Relaxed crystal structures

Li3Au13 (Amm2), relaxed in r2SCAN:
{"group": "Amm2", "cell": {"a": 8.211, "b": 8.104, "c": 8.057}, "sites": [["Li", "2a", 0, 0, 0], ["Li", "4c", 0.2552, 0, 0.2656], ["Au", "2a", 0, 0, 0.501], ["Au", "2b", 0.5, 0, 0.0192], ["Au", "2b", 0.5, 0, 0.5054], ["Au", "4c", 0.2442, 0, 0.7639], ["Au", "4d", 0, 0.2381, 0.255], ["Au", "4e", 0.5, 0.2464, 0.2624], ["Au", "8f", 0.2459, 0.2452, 0.0119]]}

Li3Au13 (Im-3m), relaxed in r2SCAN:
{"group": "Im-3m", "cell": {"a": 8.11}, "sites": [["Li", "6b", 0, 0.5, 0.5], ["Au", "2a", 0, 0, 0], ["Au", "24h", 0, 0.2532, 0.2532]]}

Dy2Hg3 (I4/mmm), relaxed in r2SCAN:
{"group": "I4/mmm", "cell": {"a": 3.767, "c": 17.153}, "sites": [["Dy", "4e", 0, 0, 0.395], ["Hg", "2a", 0, 0, 0], ["Hg", "4e", 0, 0, 0.2028]]}

Dy2Hg3 (R-3m), relaxed in r2SCAN:
{"group": "R-3m", "cell": {"a": 4.868, "c": 18.008}, "sites": [["Dy", "6c", 0, 0, 0.4036], ["Hg", "3a", 0, 0, 0], ["Hg", "6c", 0, 0, 0.1961]]}

Dy2Hg3 (P21/m), relaxed in r2SCAN:
{"group": "P2_1/m", "cell": {"a": 6.694, "b": 4.86, "c": 8.147, "beta": 112.51}, "sites": [["Dy", "2e", -0.0081, 0.25, 0.3141], ["Dy", "2e", 0.3981, 0.25, 0.1082], ["Hg", "2e", 0.329, 0.25, 0.7062], ["Hg", "2e", 0.6832, 0.25, 0.5285], ["Hg", "2e", 0.8712, 0.25, 0.916]]}

Rh5Pt4 (I4/mmm), relaxed in r2SCAN:
{"group": "I4/mmm", "cell": {"a": 8.211, "c": 3.871}, "sites": [["Rh", "2a", 0, 0, 0], ["Rh", "8i", 0.338, 0, 0], ["Pt", "8h", 0.3333, 0.3333, 0]]}
